Relaxed point defects in BaAg2SnS4 (I222)

Each is one defect in a periodic cell, named by the atoms that it adds and removes. Nearby atoms may have rearranged, and its site needn't be the most stable one. Unless it was free, the lattice is the bulk crystal's, which may come from another functional.

One Ag vacancy (Ag11Ba6S24Sn6, charge -1), loosely relaxed in r2SCAN+rVV10:
47
Lattice="0 7.1408 8.086 10.2788 3.5704 4.043 -3.4263 10.7111 -4.043" pbc="T T T"
Ag 0 10.708 -1.513
S -2.017 12.098 -1.404
Ba 0.007 0.053 0.034
Ba 0.004 7.075 0.027
Sn 3.418 10.716 -0.003
S 2.034 5 1.422
S 4.789 9.288 1.361
S 2.073 12.134 1.391
Ag 0.018 10.749 1.529
Ag 6.804 10.718 1.545
Ag 3.372 7.063 2.41
Ag 3.494 14.407 2.381
S 5.486 5.755 2.704
S 1.37 8.547 2.69
S 8.251 8.501 2.674
S -1.417 12.884 2.687
S 5.468 12.882 2.707
S 1.346 15.659 2.66
Ba 3.387 3.574 4.01
Sn -0.034 7.134 4.035
Ba 3.447 10.692 4.042
Sn 6.891 14.298 4.036
Sn 6.932 7.079 4.099
Sn -0.019 14.281 4.054
S 1.383 5.771 5.42
S 5.489 8.502 5.411
S 1.408 12.884 5.39
S 8.263 12.898 5.423
S 5.482 15.666 5.429
S 8.302 5.728 5.487
Ag 3.42 7.169 5.501
Ag 3.432 14.296 5.481
S -1.407 15.636 5.459
Ag 0 10.706 6.437
Ag 6.858 10.697 6.574
Ag 6.856 17.88 6.568
S 8.877 9.311 6.705
S 2.033 9.351 6.724
S 4.828 12.079 6.687
S 2.021 16.457 6.718
S 4.813 19.247 6.71
Ba 6.88 7.139 8.06
Sn 3.385 10.773 8.12
Ba 6.842 14.264 8.096
S 4.798 9.308 9.418
S 8.881 12.087 9.491
Ag 6.794 10.751 9.622

One Ba vacancy (Ag12Ba5S24Sn6, charge -2), loosely relaxed in r2SCAN+rVV10:
47
Lattice="0 7.1408 8.086 10.2788 3.5704 4.043 -3.4263 10.7111 -4.043" pbc="T T T"
Ag -0.039 10.65 -1.606
S -1.984 12.117 -1.276
Ba -0.022 7.048 -0.018
Sn 3.432 10.691 -0.031
S 4.871 9.352 1.349
S 2.039 4.93 1.351
Ag 6.664 11.106 1.418
S 2.055 12.082 1.375
Ag 0.159 3.269 1.471
Ag -0.024 10.767 1.452
Ag 3.448 7.116 2.534
Ag 3.448 14.372 2.45
S 1.408 8.488 2.59
S 5.49 5.753 2.677
S 8.26 8.476 2.654
S -1.427 12.942 2.681
S 1.346 15.654 2.68
S 5.369 12.872 2.799
Ba 3.472 3.558 4.021
Sn 0.004 7.138 4.02
Ba 3.405 10.676 4.037
Sn 6.833 14.296 4.028
Ba 3.429 17.837 4.03
Sn 6.881 7.137 4.077
Sn -0.011 14.265 4.101
S 1.47 5.713 5.238
S 5.47 8.545 5.417
S 1.408 12.826 5.4
S 8.255 12.901 5.39
S 5.456 15.676 5.441
S 8.225 5.734 5.45
Ag 3.417 14.274 5.5
S -1.365 15.635 5.501
Ag 3.373 7.234 5.62
Ag -0.13 10.435 6.604
Ag 6.911 10.757 6.602
Ag 7.003 18.193 6.584
S 2.041 9.298 6.711
S 8.89 9.294 6.701
S 4.845 12.094 6.709
S 2.007 16.422 6.73
S 4.782 19.228 6.668
Sn 3.43 10.695 8.053
Ba 6.852 14.338 8.065
S 8.853 12.147 9.299
S 4.823 9.31 9.438
Ag 6.922 10.646 9.672

One Sn vacancy (Ag12Ba6S24Sn5, charge -4), relaxed in r2SCAN+rVV10:
47
Lattice="0 7.1408 8.086 10.2788 3.5704 4.043 -3.4263 10.7111 -4.043" pbc="T T T"
S -1.651 12.497 -1.951
Ag -0.426 10.498 -1.311
Sn 3.319 10.665 -0.023
Ba 0.043 14.226 -0.014
Ba -0.091 7.165 0.06
Ba 6.816 14.286 0.228
S 4.746 9.18 1.242
S 2.081 5.109 1.308
Ag -0.132 10.656 1.543
Ag 6.512 10.961 1.497
S 1.945 11.986 1.455
Ag -0.014 3.694 1.645
Ag 3.477 7.115 2.459
S 8.214 8.537 2.567
S -1.389 12.951 2.647
Ag 3.566 14.297 2.618
S 1.459 15.619 2.64
S 5.495 5.724 2.673
S 1.457 8.484 2.755
S 5.497 12.892 2.781
Sn 6.88 7.162 3.993
Ba 3.583 10.777 4.006
Sn 0.039 14.272 4.047
Sn 0.045 7.126 4.122
Ba 3.487 17.756 4.134
S 8.252 12.823 5.24
S 8.238 5.815 5.417
S 5.526 8.524 5.429
S 1.47 12.92 5.415
S -1.446 15.549 5.431
S 5.434 15.776 5.358
S 1.412 5.701 5.488
Ag 3.426 7.186 5.485
Ag 3.75 14.051 5.6
Ag 6.945 10.913 6.412
Ag 0.067 10.856 6.523
S 2 9.284 6.59
Ag 6.674 17.698 6.583
S 1.827 16.506 6.708
S 8.887 9.293 6.845
S 4.753 19.302 6.837
S 4.687 11.877 6.862
Ba 6.807 14.24 7.675
Sn 3.24 10.374 8.356
Ag 6.925 10.902 9.405
S 5.098 9.34 9.503
S 8.986 12.157 9.514

One interstitial S atom (Ag12Ba6S25Sn6, charge -2), loosely relaxed in r2SCAN+rVV10:
49
Lattice="0 7.1408 8.086 10.2788 3.5704 4.043 -3.4263 10.7111 -4.043" pbc="T T T"
Ag -0.063 10.706 -1.568
S -2.04 12.153 -1.405
Ba -0.297 7.06 -0.082
Sn 3.355 10.711 -0.033
S 4.791 9.274 1.196
S -1.969 9.439 1.392
S 2.113 12.121 1.442
Ag -0.037 3.642 1.513
S 2.006 4.998 1.453
Ag 6.882 10.69 1.499
Ag 0.051 10.818 1.492
S 8.566 8.28 2.264
Ag 3.526 14.497 2.435
Ag 3.401 7.195 2.537
S 1.342 8.511 2.648
S -1.396 12.903 2.62
S 5.432 13.037 2.604
S 1.39 15.586 2.671
S 5.512 6.026 2.777
Ba 10.17 3.645 4.03
Sn -0.035 7.116 4.02
Sn 6.843 7.722 4.035
S 6.81 10.257 3.998
Sn 6.881 14.318 4.026
Ba 3.49 3.639 4.054
Ba 3.68 10.598 4.094
Sn 0.019 14.199 4.054
Ba 3.403 17.816 4.074
S 8.154 5.99 5.291
S -1.386 15.736 5.251
S 1.224 5.623 5.411
S 1.485 12.873 5.398
S 5.494 15.695 5.422
Ag 3.448 14.34 5.519
Ag 3.244 6.87 5.626
S 5.161 8.265 5.83
Ag 0.239 10.552 6.518
Ag 6.706 10.686 6.533
Ag 6.799 17.824 6.639
S 1.941 16.448 6.71
S 4.756 19.239 6.69
S 2.149 9.198 6.841
S 8.795 9.305 6.782
S 4.731 12.168 6.814
Ba 6.856 14.246 8.061
Sn 3.399 10.734 8.188
S 8.884 12.063 9.454
S 4.831 9.392 9.582
Ag 6.812 10.806 9.565

One interstitial Ag atom (Ag13Ba6S24Sn6, charge +1), loosely relaxed in r2SCAN+rVV10:
49
Lattice="0 7.1408 8.086 10.2788 3.5704 4.043 -3.4263 10.7111 -4.043" pbc="T T T"
Ag 0.016 10.723 -1.562
S -2.044 12.067 -1.4
Ba 0.153 7.131 -0.016
Sn 3.425 10.715 -0.009
Ba -0.005 14.263 -0.015
Ag 6.797 10.801 1.224
S 2.039 4.934 1.41
S 4.818 9.316 1.36
S 2.022 12.087 1.364
Ag -0.034 3.592 1.531
Ag -0.054 10.705 1.507
Ag 3.432 7.145 2.515
Ag 3.438 14.201 2.495
S 1.383 8.514 2.648
S 1.412 15.659 2.63
S 5.448 5.729 2.668
S 8.191 8.565 2.747
S 5.483 12.772 2.746
S -1.391 12.858 2.654
Ag 6.827 10.559 4.001
Ba 3.262 10.695 4.043
Sn 0.005 14.285 4.006
Sn 6.859 14.278 4.043
Sn 6.853 7.047 4.073
Sn 0.012 7.155 4.076
S 8.228 12.772 5.338
S 1.43 5.76 5.417
S 5.523 8.593 5.378
S 1.386 12.883 5.386
S -1.379 15.639 5.412
S 5.476 15.651 5.426
S 8.255 5.685 5.45
Ag 3.433 7.237 5.561
Ag 3.41 14.301 5.551
Ag 6.885 17.867 6.394
Ag 0.001 10.79 6.579
S 2.008 9.327 6.744
S 4.799 12.078 6.711
S 2.044 16.468 6.688
S 4.837 19.23 6.701
S 8.892 9.331 6.758
Ag 6.907 10.806 6.796
Ba 0.023 7.136 8.068
Ba 6.859 7.14 8.085
Sn 3.432 10.694 8.112
Ba 6.836 14.286 8.084
S 4.839 9.297 9.457
S 8.904 12.143 9.482
Ag 6.879 10.709 9.726

One interstitial Ba atom (Ag12Ba7S24Sn6, charge +2), loosely relaxed in r2SCAN+rVV10:
49
Lattice="0 7.1408 8.086 10.2788 3.5704 4.043 -3.4263 10.7111 -4.043" pbc="T T T"
S -1.475 8.439 -2.531
Ag 0.055 10.747 -1.577
S -1.988 12.125 -1.446
Ba 0.341 7.125 -0.024
Ba -0.002 14.266 0.007
Sn 3.427 10.73 0.059
Ag 6.765 10.814 0.807
S 2.131 4.923 1.356
S 2.063 12.171 1.393
Ag 0.041 3.592 1.491
S 4.859 9.391 1.481
Ag 0.037 10.808 1.476
Ag 3.454 7.094 2.547
Ag 3.323 14.358 2.528
S 8.29 8.362 2.649
S 1.412 8.484 2.603
S 5.469 5.655 2.661
S -1.424 12.884 2.71
S 5.397 13.033 2.691
S 1.292 15.724 2.747
Sn -0.051 7.15 3.964
Ba 3.094 10.692 4.042
Sn 6.87 14.429 4.031
Sn 6.88 6.973 4.057
Ba 6.861 10.692 4.064
Sn -0.062 14.281 4.089
S 1.293 5.68 5.287
S 5.412 8.353 5.407
S 1.38 12.888 5.425
S 8.288 13.029 5.423
S 8.304 5.697 5.471
Ag 3.39 14.333 5.526
S 5.452 15.72 5.455
Ag 3.321 7.062 5.569
Ag 6.871 17.843 6.079
S 8.805 9.406 6.562
Ag 0.079 10.645 6.553
S 4.864 11.995 6.586
S 2.07 9.232 6.716
S 2.082 16.496 6.709
S 4.86 19.233 6.785
Ag 6.86 10.738 7.34
Ba 0.036 7.153 8.047
Sn 3.482 10.65 8.049
Ba 6.875 7.134 8.079
Ba 6.801 14.286 8.085
S 4.885 9.29 9.426
S 8.866 12.106 9.395
Ag 6.924 10.635 10.136

One interstitial Sn atom (Ag12Ba6S24Sn7, charge +2), loosely relaxed in r2SCAN+rVV10:
49
Lattice="0 7.1408 8.086 10.2788 3.5704 4.043 -3.4263 10.7111 -4.043" pbc="T T T"
S -1.453 8.427 -2.555
Ag 0.022 10.743 -1.564
S -2.029 12.093 -1.418
Ba 0.287 7.139 0.005
Sn 3.407 10.755 0.017
Ba -0.011 14.271 0.001
Ag 6.715 10.812 1.103
S 2.095 4.912 1.369
S 4.789 9.336 1.408
S 2.041 12.161 1.389
Ag 0.028 3.558 1.5
Ag -0.006 10.775 1.499
Ag 3.357 14.342 2.517
S 5.45 5.697 2.643
Ag 3.419 7.098 2.551
S 1.398 8.509 2.647
S 8.287 8.458 2.749
S -1.405 12.857 2.678
S 5.389 12.91 2.74
S 1.309 15.74 2.72
Sn -0.016 7.157 4.036
Sn 6.887 10.575 3.964
Ba 3.175 10.713 4.039
Sn 6.853 14.346 4.041
Sn 6.87 6.969 4.056
Sn -0.047 14.273 4.063
S 5.468 8.508 5.308
S 1.345 5.709 5.364
S 1.376 12.882 5.418
S 8.282 12.889 5.354
S 5.458 15.678 5.447
S 8.274 5.687 5.483
Ag 3.381 14.336 5.532
Ag 3.392 7.125 5.614
Ag 6.879 17.846 6.322
Ag 0.08 10.675 6.54
S 4.829 12.04 6.638
S 2.088 9.239 6.734
S 8.882 9.348 6.665
S 2.052 16.503 6.695
S 4.863 19.235 6.745
Ag 6.911 10.787 6.884
Ba 0.032 7.136 8.064
Ba 6.877 7.156 8.094
Sn 3.482 10.66 8.081
Ba 6.81 14.285 8.077
S 4.88 9.295 9.46
S 8.898 12.149 9.454
Ag 6.908 10.689 9.783

Ag in place of one Ba atom (Ag13Ba5S24Sn6, charge -1), relaxed in r2SCAN+rVV10:
48
Lattice="0 7.1408 8.086 10.2788 3.5704 4.043 -3.4263 10.7111 -4.043" pbc="T T T"
Ag -0.039 10.642 -1.625
S -2.039 12.054 -1.426
Ba -0.033 7.107 -0.003
Sn 3.444 10.644 -0.038
Ba 0.026 14.176 -0.021
Ag 0.076 1.35 0.109
S 4.854 9.275 1.344
S 2.054 4.899 1.376
Ag 6.673 11.022 1.375
S 2.054 12.005 1.38
Ag -0.024 10.696 1.454
Ag -0.139 3.763 1.666
Ag 3.42 7.087 2.513
Ag 3.396 14.23 2.47
S 5.45 5.691 2.679
S 1.379 8.47 2.65
S 8.22 8.496 2.657
S -1.413 12.853 2.67
S 1.383 15.603 2.661
S 5.373 12.837 2.755
Sn 6.875 7.071 4.03
Ba 3.446 10.607 4.021
Sn 6.838 14.256 3.988
Sn 0.026 7.127 4.128
Sn -0.024 14.234 4.057
Ba 3.441 17.769 4.067
S 1.487 5.668 5.303
S 8.246 5.639 5.409
S 1.437 12.828 5.371
S 8.237 12.859 5.378
S -1.374 15.618 5.44
S 5.524 15.654 5.433
S 5.518 8.461 5.453
Ag 3.461 14.289 5.525
Ag 3.464 7.093 5.601
Ag 0.072 10.827 6.461
Ag 6.832 10.722 6.561
Ag 6.984 18.082 6.585
S 2.037 9.206 6.715
S 4.778 12.053 6.689
S 1.999 16.391 6.714
S 4.805 19.201 6.701
S 8.843 9.326 6.8
Sn 3.421 10.639 8.076
Ba 6.866 14.247 8.078
S 4.847 9.272 9.433
S 8.918 12.094 9.507
Ag 6.921 10.643 9.646

Ag in place of one Sn atom (Ag13Ba6S24Sn5, charge -3), relaxed in r2SCAN+rVV10:
48
Lattice="0 7.1408 8.086 10.2788 3.5704 4.043 -3.4263 10.7111 -4.043" pbc="T T T"
Ag -0.172 10.703 -1.474
S -1.985 12.281 -1.437
Sn 3.355 10.688 -0.007
Ba -0.067 7.165 0.054
Ba 6.85 14.288 0.26
S 2.126 5.089 1.259
S 4.749 9.195 1.268
S 1.932 12.033 1.391
Ag -0.119 10.686 1.503
Ag 6.634 10.86 1.509
Ag 0.133 3.545 1.6
Ag 3.486 7.116 2.512
Ag 3.484 14.286 2.511
S 8.221 8.538 2.598
S -1.405 12.943 2.641
S 1.416 15.642 2.634
S 5.51 5.726 2.669
S 1.445 8.458 2.746
S 5.379 12.792 2.659
Ba 3.376 3.538 3.977
Sn 6.878 7.157 4.017
Ba 3.476 10.732 3.955
Sn 0.009 14.281 4.037
Ag 6.881 14.321 4.051
Ba 3.462 17.795 4.093
Sn 0.041 7.122 4.15
S 8.251 5.816 5.432
S 5.505 8.553 5.406
S 1.421 12.888 5.396
S 1.423 5.736 5.542
Ag 3.446 7.18 5.547
S 8.299 12.731 5.457
Ag 3.494 14.245 5.512
S -1.414 15.582 5.451
S 5.361 15.786 5.483
Ag 7.029 10.738 6.512
Ag 6.706 17.761 6.533
Ag 0.025 10.783 6.598
S 4.852 12.007 6.603
S 2.03 9.335 6.717
S 1.882 16.516 6.703
S 4.738 19.309 6.788
S 9.002 9.196 6.853
Ba 6.845 14.263 7.813
Sn 3.461 10.715 8.055
S 4.895 9.365 9.413
S 8.949 12.119 9.543
Ag 6.901 10.769 9.556

Ba in place of one Ag atom (Ag11Ba7S24Sn6, charge +1), loosely relaxed in r2SCAN+rVV10:
48
Lattice="0 7.1408 8.086 10.2788 3.5704 4.043 -3.4263 10.7111 -4.043" pbc="T T T"
S -1.41 8.515 -2.564
Ag 0.123 10.789 -1.505
S -1.988 12.012 -1.331
Ba 0.037 7.325 0.029
Sn 3.469 10.718 -0.011
Ba 0.025 3.552 1.149
S 2.361 5.303 1.339
S 4.861 9.326 1.362
S 2.06 12.079 1.371
Ag -0.053 10.83 1.58
Ag 6.899 10.642 1.686
Ag 3.463 7.379 2.472
Ag 3.299 14.095 2.531
S 5.443 5.809 2.612
S 1.337 8.63 2.731
S 5.449 12.834 2.722
S -1.424 12.887 2.688
S 1.323 15.639 2.748
S 8.352 8.454 2.891
Ba 3.334 17.814 4.04
Ba 3.548 3.618 4.059
Sn 6.789 7.063 4.095
Sn 0.048 7.159 4.091
Ba 3.429 10.694 4.068
Sn 6.82 14.244 4.082
Sn -0.077 14.277 4.097
S 7.918 5.421 5.437
S 1.437 5.724 5.403
S 1.332 12.855 5.437
S 5.434 15.671 5.407
S 5.44 8.519 5.452
S 8.256 12.914 5.457
Ag 3.39 14.252 5.546
Ag 3.405 7.174 5.581
Ag -0.014 10.685 5.806
Ag 6.879 10.701 6.519
Ag 6.791 17.773 6.526
S 4.885 12.108 6.599
S 4.804 19.222 6.63
S 2.077 16.453 6.712
S 8.887 9.357 6.783
S 1.957 9.413 6.917
Sn 3.531 10.826 8.085
Ba 6.849 14.288 8.095
Ba 6.828 21.195 8.085
S 4.844 9.346 9.442
S 8.93 12.091 9.534
Ag 6.81 10.827 9.649

Ba in place of one Sn atom (Ag12Ba7S24Sn5, charge -2), loosely relaxed in r2SCAN+rVV10:
48
Lattice="0 7.1408 8.086 10.2788 3.5704 4.043 -3.4263 10.7111 -4.043" pbc="T T T"
S -1.784 12.378 -1.868
Ag -0.022 10.811 -1.488
Ba -0.032 7.161 0.046
Sn 3.404 10.692 0.007
S 2.149 5.115 1.24
S 1.902 12.064 1.323
S 4.749 9.222 1.371
Ag -0.021 10.606 1.499
Ag 6.742 10.715 1.483
Ag 0.069 3.696 1.578
S 5.217 12.712 2.306
Ag 3.571 7.048 2.504
Ag 3.379 14.276 2.521
S -1.468 12.922 2.649
S 1.563 8.442 2.683
S 8.215 8.532 2.727
S 1.341 15.666 2.654
S 5.576 5.667 2.783
Ba 3.383 3.56 3.961
Sn -0.027 7.222 3.989
Ba 3.454 10.753 3.957
Sn -0.056 14.288 4.033
Ba 6.925 14.307 4.069
Ba 3.418 17.767 4.135
Sn 6.902 7.12 4.152
S 1.345 5.745 5.358
S 1.354 12.877 5.367
S 8.325 5.75 5.501
Ag 3.356 7.171 5.507
S 5.455 8.49 5.475
Ag 3.404 14.246 5.543
S -1.454 15.621 5.46
S 8.486 12.602 5.889
S 5.191 15.85 5.856
Ag 6.844 10.59 6.543
Ag 6.777 17.888 6.507
S 2.05 9.359 6.621
Ag 0.037 10.815 6.573
S 4.825 12.063 6.635
S 4.732 19.297 6.72
S 8.93 9.193 6.816
S 1.888 16.492 6.761
Ba 0.02 7.132 8.037
Sn 3.437 10.675 8.063
Ba 6.818 14.244 8.13
S 4.983 9.416 9.392
S 8.996 12.182 9.53
Ag 6.995 10.776 9.587

Sn in place of one S atom (Ag12Ba6S23Sn7, charge -2), loosely relaxed in r2SCAN+rVV10:
48
Lattice="0 7.1408 8.086 10.2788 3.5704 4.043 -3.4263 10.7111 -4.043" pbc="T T T"
S -1.471 8.465 -2.592
Ag 0.096 10.528 -1.916
Sn -1.797 12.256 -1.412
Ba -0.026 7.193 0.039
Sn 3.36 10.696 0.031
Ba 6.789 14.233 0.057
Ag -0.427 11.194 0.835
S 2.178 5.203 1.259
S 4.801 9.245 1.309
S 1.955 12.008 1.43
Ag 6.723 10.751 1.535
Ag 0.127 3.659 1.959
Ag 3.463 7.225 2.458
S 5.54 5.833 2.592
S -1.416 12.935 2.559
Ag 3.357 14.3 2.564
S 1.37 8.546 2.67
S 8.26 8.544 2.686
S 5.256 12.766 2.711
S 1.357 15.691 2.834
Sn 6.834 14.198 3.982
Ba 3.62 3.828 4.11
Sn 0.072 7.147 4.089
Sn 6.897 7.141 4.069
Ba 3.354 10.655 4.053
Sn -0.098 14.212 4.105
Ba 3.491 17.79 4.091
S 1.318 12.794 5.442
S 1.436 5.789 5.514
S 8.253 5.764 5.456
S 5.507 8.538 5.453
S 8.17 12.725 5.453
S 5.387 15.513 5.495
Ag 3.361 14.133 5.633
Ag 3.421 7.258 5.664
Ag 6.928 10.645 6.429
Ag 6.707 17.682 6.437
S 4.831 12.02 6.646
Ag 0.034 10.759 6.723
S 2.101 16.353 6.71
S 4.788 19.209 6.732
S 8.984 9.235 6.823
S 2.026 9.323 6.803
Ba 6.913 14.25 8
Sn 3.453 10.745 8.117
S 4.927 9.397 9.457
Ag 6.924 10.772 9.478
S 8.956 12.116 9.496

Sn in place of one Ag atom (Ag11Ba6S24Sn7, charge +1), relaxed in r2SCAN+rVV10:
48
Lattice="0 7.1408 8.086 10.2788 3.5704 4.043 -3.4263 10.7111 -4.043" pbc="T T T"
S -1.405 8.561 -2.602
Ag -0.016 10.776 -1.582
S -2.111 12.179 -1.392
Ba 0.036 7.201 -0.023
Sn 3.438 10.71 0.003
Sn 0.017 3.556 1.336
S 2.259 5.131 1.419
S 4.842 9.323 1.371
S 2.034 12.084 1.388
Ag -0.037 10.758 1.491
Ag 6.847 10.735 1.581
Ag 3.504 7.262 2.48
Ag 3.302 14.174 2.498
S 1.384 8.552 2.64
S 5.496 5.764 2.661
S -1.416 12.896 2.69
S 5.427 12.891 2.663
S 1.331 15.678 2.724
S 8.26 8.508 2.753
Sn 0.068 7.136 4.037
Sn 6.778 14.295 4.049
Ba 3.512 3.605 4.077
Sn 6.84 7.101 4.096
Ba 3.419 10.698 4.055
Sn -0.052 14.289 4.085
Ba 3.355 17.823 4.067
S 1.436 5.741 5.407
S 1.357 12.863 5.418
S 8.245 12.91 5.359
S 5.422 15.671 5.446
S 8.053 5.56 5.515
S 5.485 8.545 5.458
Ag 3.435 7.183 5.587
Ag 3.374 14.284 5.564
Ag -0.003 10.693 6.477
Ag 6.938 10.685 6.472
Ag 6.838 17.84 6.557
S 8.969 9.234 6.705
S 4.888 12.076 6.658
S 2.016 16.482 6.723
S 4.807 19.218 6.671
S 2.027 9.335 6.823
Ba 6.806 21.33 8.04
Sn 3.503 10.766 8.096
Ba 6.857 14.289 8.088
S 8.907 12.084 9.415
S 4.828 9.323 9.477
Ag 6.855 10.739 9.585
